Relaxed point defects in Zr8GeSi7 (Pm)

Each is one defect in a periodic cell, named by the atoms that it adds and removes. Nearby atoms may have rearranged, and its site needn't be the most stable one. Unless it was free, the lattice is the bulk crystal's, which may come from another functional.

One Zr vacancy (Ge4Si28Zr31), relaxed in PBEsol:
63
Lattice="6.9535 7.5702 -5.2889 -13.9069 0 10.5777 13.9127 0 0.0003" pbc="T T T"
Si 6.741 5.716 -3.43
Si 13.634 5.651 -3.384
Zr 9.252 5.66 -1.97
Zr 16.211 5.658 -1.969
Si 7.259 3.802 -1.925
Si 14.231 3.777 -1.899
Zr 5.753 1.905 -0.651
Zr 12.676 1.903 -0.659
Si 3.796 3.769 -0.688
Si 10.748 3.789 -0.718
Zr 5.743 5.678 -0.662
Zr 12.697 5.664 -0.654
Zr 8.212 0 0.702
Si 3.119 1.831 0.714
Si 10.158 1.899 0.738
Zr 1.254 3.794 0.672
Zr 8.201 3.794 0.663
Si 3.221 5.677 0.739
Si 10.167 5.681 0.738
Si -0.212 1.854 1.858
Si 6.681 1.919 1.904
Si -0.279 5.656 1.908
Si 6.683 5.686 1.914
Zr -2.264 0 1.997
Zr 4.745 0 1.99
Zr -2.236 3.782 2.005
Zr 4.727 3.783 1.991
Zr 2.298 1.91 3.318
Zr 9.258 1.912 3.32
Zr 2.295 5.654 3.313
Zr 9.264 5.657 3.298
Ge 0.357 0 3.377
Ge 7.298 0 3.426
Si 0.306 3.768 3.363
Si 7.278 3.793 3.39
Si -3.157 0 4.576
Si 3.8 0 4.559
Zr -1.21 1.892 4.627
Zr 5.744 1.906 4.635
Si -3.157 3.801 4.601
Si 3.795 3.781 4.571
Zr -1.2 5.665 4.638
Zr 5.722 5.668 4.63
Zr -5.682 0 5.992
Zr 1.255 0 5.983
Si -3.732 1.893 6.027
Si 3.213 1.89 6.027
Zr -5.7 3.776 5.961
Zr 1.247 3.776 5.952
Si -3.834 5.739 6.003
Si 3.205 5.672 6.027
Si -7.233 1.914 7.197
Si -0.271 1.884 7.203
Zr -9.182 0 7.279
Zr -2.234 0 7.278
Zr -9.19 3.789 7.294
Zr -2.227 3.787 7.28
Zr -4.658 1.916 8.602
Zr 2.311 1.913 8.587
Ge -6.61 0 8.71
Ge 0.387 0 8.834
Si -10.129 0 9.851
Si -3.162 0 9.864

One Ge vacancy (Ge3Si28Zr32), relaxed in PBEsol:
63
Lattice="6.9535 7.5702 -5.2889 -13.9069 0 10.5777 13.9127 0 0.0003" pbc="T T T"
Si 13.626 5.66 -3.391
Si 6.705 5.727 -3.301
Zr 9.234 5.674 -1.969
Zr 16.201 5.667 -1.977
Si 7.267 3.798 -1.923
Si 14.225 3.788 -1.906
Zr 5.74 1.905 -0.661
Si 3.814 3.802 -0.72
Si 10.744 3.795 -0.731
Zr 5.767 5.678 -0.664
Zr 12.689 5.671 -0.656
Zr 12.699 1.918 -0.637
Zr 1.268 0 0.731
Zr 8.218 0 0.689
Si 3.206 1.902 0.738
Si 10.161 1.895 0.731
Zr 1.247 3.781 0.671
Zr 8.201 3.79 0.663
Si 3.219 5.684 0.723
Si 10.16 5.675 0.74
Si 6.672 1.91 1.897
Si -0.277 5.662 1.898
Si 6.68 5.662 1.912
Zr -2.248 0 1.98
Zr 4.709 0 1.992
Si -0.249 1.843 1.988
Zr -2.227 3.778 1.981
Zr 4.718 3.788 1.988
Zr 2.28 1.896 3.32
Zr 9.247 1.903 3.311
Zr 2.296 5.66 3.303
Zr 9.253 5.661 3.319
Ge 7.284 0 3.418
Si 0.313 3.772 3.366
Si 7.272 3.782 3.383
Si -3.115 0 4.541
Si 3.756 0 4.567
Zr -1.187 1.892 4.625
Zr 5.735 1.899 4.633
Si -3.14 3.769 4.568
Si 3.79 3.775 4.558
Zr -1.214 5.665 4.628
Zr 5.745 5.652 4.652
Zr -5.689 0 5.978
Zr 1.254 0 5.982
Si -3.735 1.886 6.012
Si 3.206 1.895 6.029
Zr -5.707 3.789 5.959
Zr 1.247 3.78 5.952
Si -3.748 5.669 6.027
Si 3.208 5.676 6.02
Si -7.231 1.908 7.187
Si -0.273 1.909 7.201
Zr -9.189 0 7.276
Zr -2.226 0 7.267
Zr -9.18 3.792 7.27
Zr -2.235 3.782 7.277
Zr -4.657 1.911 8.592
Zr 2.3 1.909 8.608
Ge -6.616 0 8.702
Ge 0.338 0 8.731
Si -10.117 0 9.865
Si -3.147 0 9.856

One Si vacancy (Ge4Si27Zr32), relaxed in PBEsol:
63
Lattice="6.9535 7.5702 -5.2889 -13.9069 0 10.5777 13.9127 0 0.0003" pbc="T T T"
Zr 15.165 7.563 -4.595
Si 6.68 5.661 -3.387
Si 13.637 5.676 -3.369
Zr 11.666 7.562 -3.309
Zr 9.254 5.66 -1.969
Zr 16.191 5.677 -1.964
Si 7.272 3.783 -1.915
Si 14.227 3.784 -1.903
Zr 5.736 1.908 -0.678
Si 3.793 3.791 -0.72
Si 10.745 3.781 -0.702
Zr 12.706 5.674 -0.657
Si 3.801 7.569 -0.714
Si 10.754 7.564 -0.72
Zr 12.698 1.908 -0.644
Zr 5.747 5.657 -0.645
Zr 1.271 0.009 0.7
Si 3.249 1.893 0.738
Zr 1.257 3.777 0.672
Zr 8.196 3.784 0.675
Si 10.15 5.665 0.741
Zr 1.257 7.561 0.67
Si 10.122 1.892 0.766
Si 3.21 5.671 0.75
Si -0.271 1.911 1.907
Si 6.684 5.642 1.92
Si -0.274 5.657 1.9
Zr -2.227 0.004 1.989
Zr -2.228 3.781 1.994
Zr 4.72 3.786 1.987
Zr 4.723 7.568 1.997
Ge 7.253 0.084 3.323
Zr 2.311 1.907 3.309
Zr 9.275 1.907 3.327
Si 7.251 3.729 3.312
Zr 2.302 5.665 3.318
Zr 9.244 5.655 3.323
Ge 0.34 0.001 3.427
Si 0.324 3.784 3.386
Zr -1.208 1.907 4.645
Zr 5.737 1.907 4.629
Si -3.153 3.786 4.579
Si 3.8 3.791 4.573
Zr -1.207 5.669 4.643
Zr 5.749 5.66 4.635
Si -3.158 7.566 4.566
Zr -5.704 3.792 5.945
Zr 1.267 0.002 5.995
Si -3.752 1.891 6.029
Si 3.214 1.893 6.021
Zr 1.254 3.783 5.967
Si -3.745 5.681 6.036
Si 3.197 5.688 6.031
Si -7.23 1.911 7.177
Si -0.278 1.911 7.202
Zr -9.188 0 7.272
Zr -9.189 3.786 7.278
Zr -2.232 3.787 7.291
Zr -4.66 1.907 8.613
Zr 2.297 1.909 8.604
Ge -6.619 0 8.697
Ge 0.336 0.003 8.714
Si -3.161 0.006 9.87
